Relaxed surfaces of MnTeGa15As15 (R3m)

Miller indices refer to the conventional cell with roughly a = 16.1 Å, c = 9.9 Å. A slab's termination, or an adsorbate's site, needn't be the most stable one. Unless it was free, the lattice is the bulk crystal's, which may come from another functional.

A (10-11) slab (60 As, 60 Ga, 4 Mn and 4 Te atoms), relaxed in r2SCAN with the first 64 atoms held:
128
Lattice="9.8918 0 0 3.2804 18.6462 0 0 0 28.4474" pbc="T T F"
Ga 3.287 1.165 11.233
As 7.427 3.487 11.207
Ga 9.892 3.487 11.233
As 4.132 5.85 11.164
Ga 6.618 5.799 11.188
Ga 3.254 8.176 11.188
As 10.696 8.165 11.207
Ga 9.873 10.488 11.233
As 4.121 12.81 11.207
Ga 6.586 12.81 11.233
Ga 3.313 15.123 11.188
As 10.718 15.173 11.164
As 7.39 17.488 11.207
Ga 9.84 17.499 11.188
As 0.848 1.201 11.259
As 7.435 10.524 11.259
Ga 3.237 4.583 13.044
Ga 9.823 13.906 13.044
Ga 0.032 0.046 13.244
As 7.438 0.041 13.188
As 4.143 2.313 13.231
Ga 6.604 2.355 13.21
As 10.688 4.678 13.231
As 7.445 7.024 13.188
Ga 9.905 7.012 13.21
As 4.132 9.365 13.188
Ga 6.618 9.369 13.244
As 10.729 11.636 13.231
Ga 3.299 11.678 13.21
As 7.382 14.001 13.231
As 4.139 16.347 13.188
Ga 6.599 16.335 13.21
As 7.429 3.479 15.239
Ga 6.811 5.85 15.228
Te 4.142 5.864 15.204
As 10.688 8.165 15.239
Ga 3.237 8.374 15.228
As 4.124 12.802 15.239
Ga 3.505 15.173 15.228
Te 10.728 15.187 15.204
As 7.382 17.488 15.239
Ga 9.823 17.697 15.228
As 0.841 1.19 15.254
Ga 3.306 1.167 15.266
Ga 9.887 3.506 15.266
As 7.427 10.513 15.254
Ga 9.892 10.49 15.266
Ga 6.582 12.829 15.266
Ga 0.018 0.026 17.237
Ga 6.604 9.349 17.237
As 7.448 0.028 17.284
As 4.154 2.292 17.257
Ga 6.593 2.333 17.274
As 10.664 4.681 17.257
As 7.429 7.03 17.284
Ga 9.887 6.993 17.274
As 4.143 9.352 17.284
As 10.74 11.615 17.257
Ga 3.287 11.656 17.274
As 7.358 14.004 17.257
Ga 6.582 16.316 17.274
As 4.124 16.353 17.284
Mn 3.245 4.593 17.41
Mn 9.831 13.916 17.41
Te 0.863 1.222 6.713
Te 7.449 10.545 6.713
As 7.269 3.352 6.983
As 4.038 5.715 6.967
As 10.621 7.972 6.983
As 3.963 12.675 6.983
As 10.624 15.039 6.967
As 7.316 17.295 6.983
Ga 3.29 0.826 7.649
Ga 9.57 3.377 7.649
Ga 9.876 10.149 7.649
Ga 6.265 12.7 7.649
Ga 6.36 5.501 7.672
Ga 3.059 7.833 7.672
Ga 3.054 14.824 7.672
Ga 9.646 17.156 7.672
Mn 0.053 0.075 9.134
Ga 3.331 4.715 9.102
Mn 6.639 9.398 9.134
Ga 9.917 14.038 9.102
As 7.436 0.023 9.199
Ga 6.608 2.328 9.169
As 7.429 7.016 9.198
Ga 9.878 7.006 9.169
As 4.13 9.347 9.199
Ga 3.302 11.651 9.169
As 4.123 16.339 9.198
Ga 6.572 16.329 9.169
As 4.143 2.385 9.253
As 0.863 4.702 9.253
As 10.729 11.708 9.253
As 7.449 14.025 9.253
As 0.863 1.222 19.222
As 7.449 10.545 19.222
Ga 3.343 1.179 19.307
As 7.422 3.546 19.256
Ga 9.885 3.546 19.307
As 4.18 5.917 19.312
As 10.754 8.18 19.256
Ga 9.929 10.502 19.307
As 4.116 12.869 19.256
Ga 6.579 12.869 19.307
As 10.766 15.24 19.312
As 7.448 17.503 19.256
Ga 6.62 5.879 19.375
Ga 3.328 8.205 19.375
Ga 3.315 15.202 19.375
Ga 9.914 17.528 19.375
Ga 6.35 2.039 20.817
Ga 3.091 4.376 20.795
Ga 9.691 6.667 20.817
Ga 6.386 9.04 20.796
Ga 3.045 11.362 20.817
Ga 9.677 13.699 20.795
Ga 6.385 15.99 20.817
Ga 12.972 18.363 20.796
As 4.018 2.218 21.449
As 10.639 4.528 21.449
As 10.604 11.541 21.449
As 7.333 13.851 21.449
As 7.373 6.92 21.484
As 4.058 9.262 21.484
As 4.068 16.243 21.484
As 10.644 18.585 21.484

A (10-11) slab (60 As, 60 Ga, 4 Mn and 4 Te atoms), relaxed in r2SCAN with the first 64 atoms held:
128
Lattice="9.8918 0 0 3.2804 18.6462 0 0 0 28.436" pbc="T T F"
Ga 3.237 4.583 11.011
Ga 9.823 13.906 11.011
Ga 0.032 0.046 11.21
As 7.438 0.041 11.154
As 4.143 2.313 11.198
Ga 6.604 2.355 11.176
As 10.688 4.678 11.198
As 7.445 7.024 11.154
Ga 9.905 7.012 11.176
As 4.132 9.365 11.154
Ga 6.618 9.369 11.21
As 10.729 11.636 11.198
Ga 3.299 11.678 11.176
As 7.382 14.001 11.198
As 4.139 16.347 11.154
Ga 6.599 16.335 11.176
As 0.841 1.19 13.22
Ga 3.306 1.167 13.232
As 7.429 3.479 13.206
Ga 9.887 3.506 13.232
Ga 6.811 5.85 13.194
Te 4.142 5.864 13.17
As 10.688 8.165 13.206
Ga 3.237 8.374 13.194
As 7.427 10.513 13.22
Ga 9.892 10.49 13.232
As 4.124 12.802 13.206
Ga 6.582 12.829 13.232
Ga 3.505 15.173 13.194
Te 10.728 15.187 13.17
As 7.382 17.488 13.206
Ga 9.823 17.697 13.194
Ga 0.018 0.026 15.204
As 4.154 2.292 15.223
Ga 6.593 2.333 15.241
As 10.664 4.681 15.223
Ga 9.887 6.993 15.241
Ga 6.604 9.349 15.204
As 10.74 11.615 15.223
Ga 3.287 11.656 15.241
As 7.358 14.004 15.223
Ga 6.582 16.316 15.241
As 7.448 0.028 15.251
As 7.429 7.03 15.251
As 4.143 9.352 15.251
As 4.124 16.353 15.251
Mn 3.245 4.593 15.376
Mn 9.831 13.916 15.376
As 0.852 1.206 17.194
Ga 3.338 1.156 17.218
As 7.416 3.521 17.237
Ga 9.866 3.532 17.218
As 10.732 8.166 17.237
As 7.438 10.529 17.194
Ga 9.924 10.479 17.218
As 4.11 12.844 17.237
Ga 6.56 12.855 17.218
As 7.427 17.489 17.237
Ga 6.593 5.845 17.263
As 4.154 5.881 17.289
Ga 3.306 8.167 17.263
Ga 3.287 15.168 17.263
As 10.74 15.204 17.289
Ga 9.892 17.49 17.263
As 7.367 6.771 6.929
As 3.925 9.209 6.933
As 4.062 16.094 6.929
As 10.511 18.532 6.933
As 4.003 2.208 7.005
As 10.636 4.51 7.004
As 10.589 11.531 7.005
As 7.331 13.833 7.004
Mn 6.364 9.002 7.472
Mn 12.95 18.325 7.472
Ga 6.326 1.978 7.636
Ga 3.061 4.333 7.632
Ga 9.642 6.622 7.634
Ga 3.021 11.301 7.636
Ga 9.648 13.656 7.632
Ga 6.336 15.945 7.634
Ga 6.646 5.85 9.048
Ga 3.293 8.219 9.049
Ga 3.341 15.173 9.048
Ga 9.879 17.542 9.049
Ga 3.275 1.179 9.132
Ga 9.909 3.481 9.132
As 4.157 5.884 9.143
Ga 9.861 10.502 9.132
Ga 6.603 12.804 9.132
As 10.743 15.208 9.143
As 0.828 1.173 9.201
As 7.43 3.516 9.196
As 10.721 8.177 9.195
As 7.414 10.497 9.201
As 4.124 12.839 9.196
As 7.416 17.5 9.195
Ga 6.576 9.308 19.132
Ga 13.162 18.632 19.132
As 4.174 2.43 19.207
As 0.895 4.746 19.207
As 10.76 11.753 19.207
As 7.481 14.07 19.207
As 7.436 0.081 19.259
Ga 6.643 2.425 19.292
As 7.483 7.035 19.259
Ga 9.957 7.072 19.292
As 4.13 9.404 19.259
Ga 3.338 11.748 19.292
As 4.177 16.358 19.259
Ga 6.651 16.395 19.292
Ga 3.386 4.793 19.35
Ga 9.972 14.116 19.35
Ga 3.347 0.851 20.778
Ga 9.576 3.439 20.778
Ga 6.364 5.583 20.828
Ga 3.135 7.864 20.828
Ga 9.933 10.174 20.778
Ga 6.27 12.762 20.778
Ga 3.058 14.906 20.828
Ga 9.721 17.187 20.828
Te 0.799 1.132 21.498
As 7.297 3.434 21.489
As 4.061 5.749 21.548
As 10.69 8.025 21.489
Te 7.385 10.455 21.498
As 3.991 12.757 21.489
As 10.647 15.072 21.548
As 7.384 17.349 21.489

A (11-20) slab (30 As, 30 Ga, 2 Mn and 2 Te atoms), relaxed in r2SCAN with the first 32 atoms held:
64
Lattice="9.8664 0 0 -3.2888 9.3291 0 0 0 28.4264" pbc="T T F"
Ga -0.088 3.402 11.02
As 4.128 5.86 11.137
Ga 6.565 5.854 11.148
As 0.832 1.137 11.195
Ga 3.312 1.163 11.195
As 7.348 3.494 11.179
As 0.832 8.171 11.158
Ga 3.312 8.158 11.181
Ga 9.843 0.005 13.207
As 4.128 2.274 13.207
Ga 6.565 2.287 13.207
Te 0.773 4.665 13.207
Mn 3.473 4.665 13.207
As 7.348 7.006 13.207
Ga -0.088 7.191 13.207
As 4.111 9.312 13.207
As 0.832 1.137 15.219
Ga 3.312 1.163 15.219
As 7.348 3.494 15.235
Ga 3.312 8.158 15.234
As 4.128 5.86 15.278
Ga 6.565 5.854 15.267
As 0.832 8.171 15.256
Ga -0.088 3.402 15.395
Ga 0.024 0.008 17.248
As 7.409 0.021 17.225
As 4.111 2.341 17.232
Ga 3.312 4.673 17.246
Ga -0.024 6.994 17.242
Ga 6.554 2.33 17.251
As 0.832 4.686 17.268
As -2.466 7.005 17.261
As 4.031 5.734 6.924
As 0.732 1.033 6.969
As 7.299 3.383 6.961
As 0.751 8.055 6.976
Ga 3.06 0.85 7.639
Ga -0.233 3.172 7.594
Ga 6.352 5.524 7.61
Ga 3.082 7.858 7.63
Ga 0.021 0.024 9.118
Ga 6.573 2.369 9.101
As 0.856 4.691 9.142
Ga 3.342 4.731 9.089
Ga 0.027 7.021 9.102
As 7.419 0.053 9.195
As 4.113 2.379 9.19
As -2.429 7.032 9.169
As 0.828 1.182 19.244
As 7.438 3.547 19.199
Ga 3.237 8.132 19.193
As 0.791 8.181 19.241
Ga 3.268 1.207 19.263
Ga 0.062 3.503 19.32
As 4.157 5.857 19.257
Ga 6.642 5.893 19.363
Ga 6.216 2.221 20.774
Ga 3.034 4.375 20.785
Ga -0.237 6.62 20.824
Mn 6.538 8.964 20.986
As 3.937 2.237 21.443
As 0.748 4.519 21.474
As 7.359 6.699 21.549
Te 3.892 9.245 21.559

A (11-20) slab (60 As, 60 Ga, 4 Mn and 4 Te atoms), relaxed in r2SCAN:
128
Lattice="9.8918 0 0 -3.3311 18.6103 0 0 0 30.4385" pbc="T T F"
As 7.1 0.15 6.832
Te 4.062 11.615 6.935
As -2.513 14.161 7
As 0.729 16.379 6.963
Mn 6.01 18.238 7.522
Ga 6.46 12.068 7.619
Ga 3.032 16.625 7.598
Ga -0.213 14.32 7.671
As 4.095 1.279 8.928
As 7.411 3.539 8.856
As 3.968 8.169 8.927
As 0.783 5.841 8.971
Ga 6.555 1.2 9.065
Ga 0.127 17.548 9.095
As 7.393 10.401 9.162
As 0.885 12.778 9.182
Ga 3.376 12.793 9.154
As 4.152 15.127 9.208
Ga 6.649 15.134 9.19
As -2.355 17.417 9.259
Ga -0.206 3.708 9.619
Ga 6.254 8.229 9.604
Ga -0.148 10.659 9.634
Ga 3.093 6.013 9.677
Ga 3.398 2.191 11.042
Ga 6.691 4.451 11.012
Ga 0.045 6.873 11.072
Ga 3.374 9.255 11.092
As 0.851 16.268 11.134
As 4.11 18.579 11.098
As 0.92 2.23 11.189
As 4.214 4.525 11.196
As 7.456 6.858 11.17
As 0.887 9.195 11.217
As 4.159 11.599 11.175
As -2.436 13.94 11.204
Ga 3.312 16.277 11.23
Ga 6.561 18.55 11.206
Ga 6.615 11.646 11.255
Ga 0.04 13.944 11.258
Ga -0.044 17.529 13.023
Ga 6.67 1.111 13.111
As 7.485 3.413 13.101
As 0.861 5.747 13.131
Ga 6.559 8.187 13.063
As 4.186 1.172 13.163
Ga 0.032 3.395 13.174
Ga 3.336 5.717 13.185
As 4.111 8.091 13.157
Ga 0.057 10.42 13.225
As 7.463 10.457 13.222
As 0.879 12.715 13.187
Ga 3.321 12.732 13.202
As 4.146 15.063 13.198
Ga 6.603 15.064 13.232
As -2.487 17.403 13.225
As 0.857 2.276 15.219
Ga 3.306 2.299 15.174
Mn 6.575 4.414 15.166
As 4.103 4.603 15.211
Ga 0.253 6.935 15.182
Te 7.472 6.961 15.226
Ga 3.345 9.27 15.195
As 4.137 11.581 15.219
As 7.383 13.908 15.227
Te 0.86 16.266 15.213
Ga -3.266 18.575 15.244
As 4.168 18.594 15.188
As 0.888 9.289 15.251
Ga 6.586 11.604 15.265
Mn -0.037 13.719 15.272
Ga 3.533 16.241 15.257
Ga 6.668 1.114 17.214
As 4.182 1.152 17.216
Ga 0.041 3.427 17.236
As 0.865 5.757 17.24
Ga 3.323 5.759 17.207
As 4.125 8.097 17.213
As 7.49 3.41 17.252
Ga 0.058 10.416 17.328
As 7.467 10.478 17.276
As 0.873 12.718 17.338
Ga 3.313 12.7 17.265
Ga 6.617 15.022 17.253
As 4.141 15.052 17.307
As -2.5 17.397 17.281
Ga 6.567 8.224 17.415
Ga -0.052 17.492 17.375
Ga 3.335 2.341 19.183
As 4.176 4.634 19.234
Ga 6.651 4.639 19.18
Ga 0.032 6.972 19.209
Ga 3.28 9.245 19.233
As 4.2 11.536 19.249
As -2.398 13.83 19.242
As 4.167 18.5 19.221
As 0.879 2.294 19.264
As 7.462 6.962 19.305
As 0.83 9.274 19.341
As 0.845 16.163 19.268
Ga -3.237 18.56 19.346
Ga 6.678 11.496 19.396
Ga 0.079 13.756 19.426
Ga 3.325 16.178 19.367
Ga 6.463 1.353 20.804
Ga 3.074 13.013 20.82
Ga 6.374 15.318 20.761
Ga -0.358 17.534 20.835
As 0.871 5.822 21.231
Ga 3.369 5.829 21.249
As 4.256 8.112 21.179
As 4.113 1.096 21.276
Ga 0.096 3.488 21.284
As 7.496 3.473 21.256
Ga 6.738 8.243 21.344
Ga -0.056 10.505 21.374
As 7.376 10.584 21.511
As 4.063 15.146 21.467
As -2.644 17.474 21.511
As 0.8 12.844 21.583
Ga 3.179 2.762 22.82
Ga 6.398 5.015 22.768
Ga -0.248 7.32 22.84
Mn 2.73 8.933 22.917
As 4.098 4.856 23.438
Te 0.782 2.31 23.503
As 7.341 7.074 23.475
As 0.488 9.455 23.607
